Relaxed surfaces of Sc2Hf3S9 (P-3m1)

Miller indices refer to the conventional cell with roughly a = 10.9 Å, c = 5.9 Å. A slab's termination, or an adsorbate's site, needn't be the most stable one. Unless it was free, the lattice is the bulk crystal's, which may come from another functional.

A (0001) slab (24 Hf, 72 S and 16 Sc atoms), relaxed in r2SCAN+rVV10:
112
Lattice="10.9271 0 0 0 18.9264 0 0 0 27.2099" pbc="T T F"
Sc 0 -0.002 7.858
S 5.464 7.204 8.985
S 3.539 10.581 8.971
S 7.389 10.581 8.971
S 1.771 1.009 9.111
S 9.156 1.009 9.111
S 1.867 7.368 9.124
S 9.061 7.368 9.124
S 0 10.569 9.08
S 5.464 13.642 9.128
S 0 16.895 9.095
S 0 4.102 9.246
S 3.616 4.111 9.199
S 7.311 4.111 9.199
S 1.791 13.753 9.151
S 9.136 13.753 9.151
S 5.464 0.999 9.262
S 3.574 16.871 9.251
S 7.354 16.871 9.251
Sc 5.464 9.456 10.083
Hf 3.665 6.264 10.489
Hf 7.262 6.264 10.489
Sc 0 6.36 10.547
Hf 1.761 9.502 10.467
Hf 9.166 9.502 10.467
Hf 3.588 12.596 10.46
Hf 7.339 12.596 10.46
Sc 5.464 15.712 10.575
Sc 5.464 3.143 10.738
Hf 1.851 3.283 10.715
Hf 9.077 3.283 10.715
Sc 0 12.623 10.654
Hf 1.907 15.668 10.696
Hf 9.02 15.668 10.696
Hf 3.729 18.892 10.716
Hf 7.198 18.892 10.716
Sc 0 18.92 10.777
S 0 8.485 11.948
S 3.709 8.455 11.876
S 7.219 8.455 11.876
S 5.464 11.485 11.875
S 1.863 5.305 12.039
S 5.464 5.34 12.007
S 9.064 5.305 12.039
S 1.888 11.53 11.972
S 9.04 11.53 11.972
S 3.644 14.642 12.036
S 7.283 14.642 12.036
S 3.556 2.047 12.083
S 7.371 2.047 12.083
S 0 14.8 12.054
S 5.464 17.854 12.118
S 0 2.07 12.151
S 1.795 17.875 12.151
S 9.132 17.875 12.151
Sc 5.464 9.455 13.331
Sc 0 0.008 13.879
S 1.907 7.417 15.127
S 5.464 7.393 15.059
S 9.02 7.417 15.127
S 0 10.535 15.091
S 3.669 10.515 15.059
S 7.259 10.515 15.059
S 0 4.124 15.203
S 3.601 4.158 15.171
S 7.327 4.158 15.171
S 5.464 13.59 15.156
S 1.82 13.747 15.173
S 9.107 13.747 15.173
S 3.576 16.86 15.237
S 7.351 16.86 15.237
S 1.755 1.008 15.334
S 5.464 0.978 15.261
S 9.172 1.008 15.334
S 0 16.905 15.335
Sc 5.464 9.469 16.433
Hf 3.613 6.18 16.494
Hf 7.314 6.18 16.494
Sc 0 6.32 16.472
Hf 1.734 9.497 16.494
Hf 9.193 9.497 16.494
Hf 3.556 12.722 16.514
Hf 7.371 12.722 16.514
Sc 0 12.677 16.635
Sc 5.464 15.767 16.556
Sc 5.464 3.103 16.663
Hf 1.799 3.199 16.721
Hf 9.129 3.199 16.721
Hf 3.702 18.888 16.743
Hf 7.225 18.888 16.743
Hf 1.876 15.794 16.75
Hf 9.051 15.794 16.75
Sc 0 0.007 17.127
S 0 8.464 17.948
S 1.848 5.352 18.011
S 5.464 5.362 17.963
S 9.079 5.352 18.011
S 1.89 11.519 17.958
S 9.037 11.519 17.958
S 3.597 2.095 18.086
S 7.33 2.095 18.086
S 3.693 8.455 18.099
S 7.234 8.455 18.099
S 5.464 11.495 18.115
S 3.672 14.637 18.059
S 7.255 14.637 18.059
S 0 14.748 18.081
S 5.464 17.82 18.13
S 0 2.26 18.225
S 1.925 17.809 18.239
S 9.002 17.809 18.239
Sc 5.464 9.465 19.352

A (10-10) slab (12 Hf, 36 S and 8 Sc atoms), relaxed in r2SCAN+rVV10:
56
Lattice="6.1049 0 0 0 10.9271 0 0 0 32.8909" pbc="T T F"
S 5.63 5.464 7.119
S 4.861 1.882 7.38
S 4.861 9.045 7.38
Sc 5.933 0 8.564
Hf 5.961 3.56 8.589
Hf 5.961 7.367 8.589
S 1.421 1.882 9.576
S 1.421 9.046 9.576
S 1.528 5.464 9.726
S 4.692 0 10.744
S 4.606 3.652 10.678
S 4.606 7.275 10.678
Hf 0.104 1.742 11.704
Sc 0.034 5.464 11.711
Sc 3.052 5.464 11.722
Hf 0.104 9.186 11.704
S 1.516 0 12.741
S 1.518 3.665 12.777
S 1.518 7.262 12.777
S 4.737 1.885 13.742
S 4.737 9.042 13.742
S 4.634 5.464 13.794
Sc 6.074 0 14.869
Hf 0.01 3.61 14.931
Hf 0.01 7.317 14.931
S 1.441 1.836 15.938
S 1.423 5.464 15.87
S 1.441 9.091 15.938
S 4.682 0 17.021
S 4.664 3.628 16.953
S 4.664 7.3 16.953
Hf 6.095 1.854 17.96
Sc 0.031 5.464 18.022
Hf 6.095 9.074 17.96
S 1.471 0 19.097
S 1.368 3.578 19.149
S 1.368 7.349 19.149
S 4.587 1.798 20.114
S 4.589 5.464 20.15
S 4.587 9.129 20.114
Sc 3.053 0 21.169
Sc 6.071 0 21.18
Hf 6.001 3.722 21.187
Hf 6.001 7.205 21.187
S 1.413 5.464 22.147
S 1.499 1.811 22.213
S 1.499 9.116 22.213
S 4.577 0 23.165
S 4.684 3.582 23.315
S 4.684 7.345 23.315
Hf 0.143 1.903 24.301
Sc 0.172 5.464 24.327
Hf 0.143 9.024 24.301
S 1.244 3.581 25.511
S 1.244 7.346 25.511
S 0.475 0 25.772

A (01-11) slab (12 Hf, 36 S and 8 Sc atoms), relaxed in r2SCAN+rVV10 with the first 25 atoms held:
56
Lattice="10.9271 0 0 -5.4636 11.2615 0 0 0 24.9034" pbc="T T F"
S 3.575 2.343 10.5
S 7.352 2.343 10.5
S 0 2.374 10.568
Sc 0 4.964 10.756
S 0 7.554 10.943
S -3.575 7.585 11.011
S 3.575 7.585 11.011
Sc 5.464 9.237 11.561
Hf -1.857 9.321 11.577
Hf 1.857 9.321 11.577
S -3.629 10.936 12.239
S 3.629 10.936 12.239
S 0 10.856 12.273
S -1.797 4.939 12.63
S 1.797 4.939 12.63
S 5.464 4.973 12.679
Sc 0 6.619 13.321
Hf 3.714 6.619 13.321
Hf 7.214 6.619 13.321
S -1.797 8.299 14.011
S 1.797 8.299 14.011
S 5.464 8.265 13.962
S 3.629 2.302 14.402
S 7.299 2.302 14.402
S 0 2.382 14.368
S 1.925 1.725 7.521
S 9.003 1.725 7.521
S 5.464 1.78 7.569
Sc 0 3.216 8.14
Hf 3.667 3.395 8.389
Hf 7.261 3.395 8.389
S 5.464 5.053 8.407
S -1.713 4.944 8.847
S 1.713 4.944 8.847
S 5.464 10.322 9.198
S -1.834 10.237 9.275
S 1.834 10.237 9.275
Hf 1.831 0.62 9.843
Hf 9.097 0.62 9.843
Sc 5.464 0.679 9.857
Hf -1.836 3.939 15.1
Hf 1.836 3.939 15.1
Sc 5.464 3.994 15.165
S 3.577 5.65 15.65
S 7.35 5.65 15.65
Sc 0 8.528 15.694
S 0 5.785 15.755
Sc 0 1.137 16.55
S -3.576 10.813 16.526
S 3.576 10.813 16.526
Hf 3.545 1.264 16.57
Hf 7.382 1.264 16.57
S 0 10.742 16.668
S 5.464 2.719 17.433
S 1.823 2.901 17.35
S 9.104 2.901 17.35

A (03-32) slab (30 Hf, 90 S and 20 Sc atoms), relaxed in r2SCAN+rVV10 with the first 28 atoms held:
140
Lattice="10.9271 0 0 0 26.337 0 0 0 24.4744" pbc="T T F"
S 1.797 6.708 11.887
S 9.13 6.708 11.887
S 5.464 6.752 11.929
S 1.835 15.513 11.946
S 9.092 15.513 11.946
S 5.464 15.585 11.896
S 5.464 24.236 11.916
S 1.888 24.28 11.977
S 9.039 24.28 11.977
Sc 0 8.491 12.237
Hf 3.714 8.491 12.237
Hf 7.214 8.491 12.237
Sc 5.464 21.659 12.237
Sc 0 26.007 12.194
Hf 3.607 26.093 12.194
Hf 7.32 26.093 12.194
Hf 3.607 17.225 12.28
Hf 7.32 17.225 12.28
Sc 0 17.311 12.28
S 1.835 1.468 12.529
S 9.092 1.468 12.529
S 5.464 10.23 12.546
S 1.888 19.039 12.497
S 9.039 19.039 12.497
S 5.464 1.397 12.578
S 1.797 10.273 12.587
S 9.13 10.273 12.587
S 5.464 19.082 12.558
S 5.464 23.003 7.039
S 5.464 14.841 7.425
S 5.464 19.68 7.524
S 2.012 2.573 7.579
S 8.915 2.573 7.579
S 5.464 2.729 7.634
S 1.806 11.49 7.634
S 9.122 11.49 7.634
S 5.464 11.587 7.558
S 1.852 20.048 7.571
S 9.075 20.048 7.571
Sc 0 4.047 7.786
S 1.905 14.925 7.924
S 9.022 14.925 7.924
Hf 3.553 21.81 7.938
Hf 7.374 21.81 7.938
S 1.912 23.476 7.885
S 9.016 23.476 7.885
Sc 0 21.913 8.011
S 1.699 5.952 8.088
S 9.228 5.952 8.088
S 5.464 6.079 8.109
Hf 3.537 13.186 8.117
Hf 7.39 13.186 8.117
Sc 5.464 17.154 8.069
Sc 0 13.366 8.173
Hf 3.694 4.421 8.275
Hf 7.233 4.421 8.275
S 0 0.261 9.697
S 0 9.011 9.713
S 3.643 17.703 9.698
S 7.284 17.703 9.698
S 0 17.775 9.7
S 3.643 0.193 9.763
S 7.284 0.193 9.763
S 3.573 9.059 9.784
S 7.354 9.059 9.784
Sc 0 6.365 9.862
Hf 1.843 1.925 10.023
Hf 9.084 1.925 10.023
Hf 1.837 10.839 10.049
Sc 5.464 10.771 9.986
Hf 9.09 10.839 10.049
Hf 1.731 19.481 10.036
Sc 5.464 19.495 10.002
Hf 9.196 19.481 10.036
Sc 5.464 1.975 10.069
S 0 3.738 10.317
S 0 21.243 10.423
S 3.676 21.327 10.381
S 7.251 21.327 10.381
S 0 12.505 10.535
S 3.618 12.599 10.452
S 7.309 12.599 10.452
S 3.613 3.739 10.557
S 7.314 3.739 10.557
S 0 4.476 13.939
S 3.613 13.243 13.918
S 7.314 13.243 13.918
S 3.618 4.382 14.022
S 7.309 4.382 14.022
S 3.676 21.992 14.094
S 7.251 21.992 14.094
S 0 22.075 14.052
S 0 13.243 14.158
Hf 1.837 6.142 14.426
Hf 9.09 6.142 14.426
Sc 5.464 15.007 14.406
Hf 1.731 23.838 14.438
Hf 9.196 23.838 14.438
Sc 5.464 6.21 14.489
Hf 1.843 15.056 14.451
Hf 9.084 15.056 14.451
Sc 5.464 23.823 14.473
Sc 0 10.616 14.612
S 3.573 7.923 14.691
S 7.354 7.923 14.691
S 3.643 16.789 14.712
S 7.284 16.789 14.712
S 0 7.97 14.762
S 0 16.72 14.777
S 0 25.544 14.774
S 3.643 25.615 14.776
S 7.284 25.615 14.776
Hf 3.694 12.561 16.2
Hf 7.233 12.561 16.2
Sc 0 3.616 16.301
Hf 3.537 3.795 16.357
Hf 7.39 3.795 16.357
S 5.464 10.902 16.366
S 1.699 11.03 16.386
S 9.228 11.03 16.386
Sc 5.464 26.165 16.406
Sc 0 21.406 16.464
Hf 3.553 21.508 16.536
Hf 7.374 21.508 16.536
S 1.905 2.056 16.551
S 9.022 2.056 16.551
S 1.912 19.843 16.589
S 9.016 19.843 16.589
Sc 0 12.934 16.688
S 1.806 5.491 16.84
S 9.122 5.491 16.84
S 5.464 14.253 16.84
S 5.464 5.394 16.917
S 2.012 14.409 16.895
S 8.915 14.409 16.895
S 1.852 23.271 16.903
S 9.075 23.271 16.903
S 5.464 2.141 17.05
S 5.464 23.639 16.95
S 5.464 20.316 17.436

A (02-21) slab (18 Hf, 54 S and 12 Sc atoms), relaxed in r2SCAN+rVV10 with the first 28 atoms held:
84
Lattice="10.9271 0 0 -5.4636 15.4477 0 0 0 25.1264" pbc="T T F"
S -1.797 7.837 11.24
S 1.797 7.837 11.24
S 5.464 7.885 11.275
Sc 0 9.651 11.333
Hf 3.714 9.651 11.333
Hf 7.214 9.651 11.333
S 5.464 11.416 11.392
S -1.797 11.465 11.427
S 1.797 11.465 11.427
Sc 0 0.914 12.543
Hf 3.607 0.998 12.531
Hf 7.32 0.998 12.531
S 0 14.568 12.52
S 1.835 2.741 12.619
S 9.092 2.741 12.619
S -3.575 14.62 12.574
S 3.575 14.62 12.574
S 5.464 2.677 12.678
Sc 0 12.063 13.203
S 0 6.002 13.728
S 3.629 5.938 13.787
S 7.299 5.938 13.787
S 3.575 9.506 13.833
S 7.352 9.506 13.833
Hf -1.857 7.681 13.875
Hf 1.857 7.681 13.875
Sc 5.464 7.765 13.863
S 0 9.558 13.887
S 2.014 3.128 7.568
S 8.913 3.128 7.568
S 5.464 3.294 7.601
Sc 0 4.613 7.562
S -1.702 6.541 7.571
S 1.702 6.541 7.571
S 5.464 6.677 7.596
Hf 3.693 5.057 7.996
Hf 7.234 5.057 7.996
S 0 12.945 8.047
S -3.585 13.309 8.634
S 3.585 13.309 8.634
S 0 9.742 8.83
S 3.577 9.865 8.819
S 7.35 9.865 8.819
Hf -1.894 11.71 8.945
Hf 1.894 11.71 8.945
Sc 5.464 11.725 8.924
Sc 0 7.221 9.261
S 0 1.144 9.989
S 3.643 1.088 10.064
S 7.285 1.088 10.064
Hf 1.84 2.835 10.076
Hf 9.087 2.835 10.076
Sc 5.464 2.89 10.116
S 0 4.674 10.112
S 3.612 4.713 10.353
S 7.315 4.713 10.353
S -1.784 12.685 15.024
S 1.784 12.685 15.024
S 5.464 12.751 14.962
Hf -3.731 14.546 15.072
Sc 0 14.547 15.112
Hf 3.731 14.546 15.072
S 0 0.84 15.159
S 3.639 0.926 15.154
S 7.288 0.926 15.154
Sc 0 5.582 16.204
Hf 3.552 5.734 16.194
Hf 7.375 5.734 16.194
S 5.464 7.412 16.444
S -1.822 7.514 16.358
S 1.822 7.514 16.358
Sc 5.464 1.722 16.664
S 1.9 4.08 16.692
S 9.027 4.08 16.692
S 5.464 4.134 16.985
Sc 5.464 12.461 17.45
Hf -1.915 12.587 17.511
Hf 1.915 12.587 17.511
S -3.617 14.377 17.6
S 3.617 14.377 17.6
S 0 14.778 17.589
S -3.547 10.944 17.827
S 3.547 10.944 17.827
S 0 11.58 18.608

A (03-31) slab (24 Hf, 72 S and 16 Sc atoms), relaxed in r2SCAN+rVV10 with the first 29 atoms held:
112
Lattice="10.9271 0 0 -5.4636 20.6151 0 0 0 26.2097" pbc="T T F"
Sc 0 13.559 12.022
S 1.835 4.285 13.139
S 9.092 4.285 13.139
S 0 11.22 13.148
S 3.575 11.159 13.105
S 7.352 11.159 13.105
S 5.464 4.234 13.208
S 5.464 18.018 13.16
S -1.797 18.072 13.186
S 1.797 18.072 13.186
Sc 0 2.475 13.396
Hf 3.607 2.556 13.368
Hf 7.32 2.556 13.368
Hf -3.714 16.271 13.423
Sc 0 16.271 13.423
Hf 3.714 16.271 13.423
Hf -1.857 9.371 13.478
Hf 1.857 9.371 13.478
Sc 5.464 9.452 13.45
S 0 7.693 13.638
S 5.464 0.707 13.698
S 1.888 0.768 13.741
S 9.039 0.768 13.741
S 3.629 7.642 13.707
S 7.299 7.642 13.707
S -1.797 14.47 13.66
S 1.797 14.47 13.66
S 5.464 14.524 13.686
Sc 0 18.983 14.824
S 0.001 13.588 6.882
S 0.117 0.16 7.232
S 7.34 0.231 7.233
S -1.7 7.127 7.449
S 1.703 7.119 7.432
S 5.469 7.223 7.393
S -3.581 14.07 7.432
S 3.585 14.058 7.414
Sc -0.004 5.211 7.808
S -1.81 17.881 7.922
Hf -1.895 12.522 7.976
Hf 1.896 12.519 7.974
Sc 5.466 12.558 8.006
Sc 0.285 19.255 8.041
S 2.019 3.765 8.088
S 8.917 3.771 8.078
S 5.458 3.922 8.066
Hf 3.684 5.741 8.131
Hf 7.252 5.732 8.127
S 0.003 10.53 8.132
S 3.588 10.682 8.106
S 7.343 10.685 8.103
S 5.322 17.415 8.111
Hf -3.942 19.076 8.084
Hf 3.634 19.45 8.064
S 1.958 17.512 8.155
Sc 0.01 8.098 8.964
S 0.002 5.775 10.291
S -1.806 12.704 10.448
S 1.807 12.707 10.446
S -3.695 19.521 10.42
S 3.626 5.847 10.513
S 7.298 5.847 10.512
S 5.465 12.595 10.493
S 0.033 19.488 10.468
S 3.635 19.568 10.478
Hf 1.831 3.966 10.634
Sc 5.467 4.005 10.566
Hf 9.078 3.957 10.644
Sc 0 10.785 10.605
Hf 3.712 10.792 10.615
Hf 7.219 10.789 10.616
Hf -1.837 17.79 10.629
Sc 5.426 17.642 10.683
Hf 1.882 17.755 10.682
S 0.005 2.281 10.794
S -1.804 9.044 10.849
S -0.023 15.939 10.841
S 3.651 2.238 10.914
S 7.264 2.266 10.867
S 1.806 9.044 10.851
S 5.464 9.071 10.857
S 3.567 15.946 10.928
S -3.543 16 10.897
Sc 5.444 4.512 15.683
S 7.363 3.099 15.829
S 1.809 9.748 15.914
S -1.803 9.753 15.908
S -3.567 16.565 15.889
S -0.012 16.633 15.88
S 3.573 16.552 15.902
S 0.078 2.703 16.008
S 3.727 2.829 16.036
S 5.468 9.699 16.009
S 1.911 19.73 16.023
Hf 1.817 0.894 16.128
Hf 3.563 7.984 16.113
Hf 7.373 7.985 16.115
Hf -1.88 14.707 16.142
Hf 1.884 14.705 16.141
Sc 0.005 7.803 16.154
Sc 5.461 14.71 16.177
Hf 9.177 0.934 16.329
Sc 5.832 1.057 16.544
S -1.616 20.079 16.614
S 3.591 13.219 16.769
S 7.334 13.243 16.809
S 5.553 20.018 16.846
S 1.925 6.437 16.883
S 9.02 6.467 16.923
S 5.469 6.526 17.039
S 0.001 13.626 17.234
S 7.693 1.248 18.231

A (03-31) slab (24 Hf, 72 S and 16 Sc atoms), relaxed in r2SCAN+rVV10 with the first 56 atoms held:
112
Lattice="10.9271 0 0 -5.4636 20.6151 0 0 0 25.1266" pbc="T T F"
Sc 0 8.136 10.302
S 3.575 5.735 11.385
S 7.352 5.735 11.385
S 0 5.796 11.429
S 5.464 12.594 11.441
S -3.629 19.477 11.419
S 3.629 19.477 11.419
S -1.797 12.648 11.466
S 1.797 12.648 11.466
S 0 19.425 11.489
Hf -1.857 17.747 11.649
Hf 1.857 17.747 11.649
Sc 5.464 4.029 11.731
Sc 0 10.847 11.704
Hf 3.714 10.847 11.704
Hf 7.214 10.847 11.704
Sc 5.464 17.666 11.676
Hf 1.857 3.947 11.758
Hf 9.07 3.947 11.758
S 0 2.27 11.918
S -1.797 9.047 11.941
S 1.797 9.047 11.941
S 3.629 2.218 11.988
S 7.299 2.218 11.988
S 5.464 9.101 11.967
S 0 15.899 11.978
S -3.575 15.96 12.022
S 3.575 15.96 12.022
Sc 0 13.559 13.105
S 1.835 4.285 14.222
S 9.092 4.285 14.222
S 0 11.22 14.231
S 3.575 11.159 14.188
S 7.352 11.159 14.188
S 5.464 18.018 14.243
S 5.464 4.234 14.291
S -1.797 18.072 14.269
S 1.797 18.072 14.269
Sc 0 2.475 14.479
Hf 3.607 2.556 14.451
Hf 7.32 2.556 14.451
Sc 5.464 9.452 14.533
Hf -3.714 16.271 14.506
Sc 0 16.271 14.506
Hf 3.714 16.271 14.506
Hf -1.857 9.371 14.561
Hf 1.857 9.371 14.561
S 0 7.693 14.721
S -1.797 14.47 14.743
S 1.797 14.47 14.743
S 5.464 0.707 14.781
S 1.888 0.768 14.824
S 9.039 0.768 14.824
S 3.629 7.642 14.79
S 7.299 7.642 14.79
S 5.464 14.524 14.769
S 0 13.379 7.816
S 5.464 20.61 8.032
S 3.532 0.131 8.275
S 7.395 0.131 8.275
S 5.464 7.113 8.431
S -3.574 13.944 8.371
S 3.574 13.944 8.371
S -1.751 7.018 8.524
S 1.751 7.018 8.524
Sc 0 5.351 8.912
Hf 3.714 5.572 9.027
Hf 7.214 5.572 9.027
Hf -1.905 12.413 8.984
Hf 1.905 12.413 8.984
Sc 5.464 12.454 8.96
Hf -3.541 19.14 9.018
Hf 3.541 19.14 9.018
Sc 0 19.368 8.99
S 1.835 3.546 9.1
S 9.092 3.546 9.1
S 5.464 3.76 9.077
S 5.464 17.468 9.082
S 0 10.399 9.221
S 3.586 10.591 9.166
S 7.341 10.591 9.166
S -1.793 17.412 9.182
S 1.793 17.412 9.182
Sc 0 1.92 9.416
Sc 0 19.055 16.159
S 0 2.857 16.932
S -1.84 9.777 16.933
S 1.84 9.777 16.933
S 3.52 2.925 17.005
S 7.407 2.925 17.005
S -3.577 16.545 17.005
S 3.577 16.545 17.005
S 0 16.673 16.987
S 5.464 9.709 17.104
Hf 1.802 1.065 17.191
Hf 9.125 1.065 17.191
Hf 3.669 7.879 17.218
Hf 7.258 7.879 17.218
Hf -1.9 14.698 17.233
Hf 1.9 14.698 17.233
Sc 5.464 1.376 17.283
Sc 0 7.914 17.279
Sc 5.464 14.688 17.259
S 5.464 6.317 17.716
S -1.72 20.135 17.658
S 1.72 20.135 17.658
S 3.587 13.207 17.865
S 7.34 13.207 17.865
S 5.464 20.336 18.147
S 1.877 6.614 18.178
S 9.05 6.614 18.178
S 0 13.685 18.357
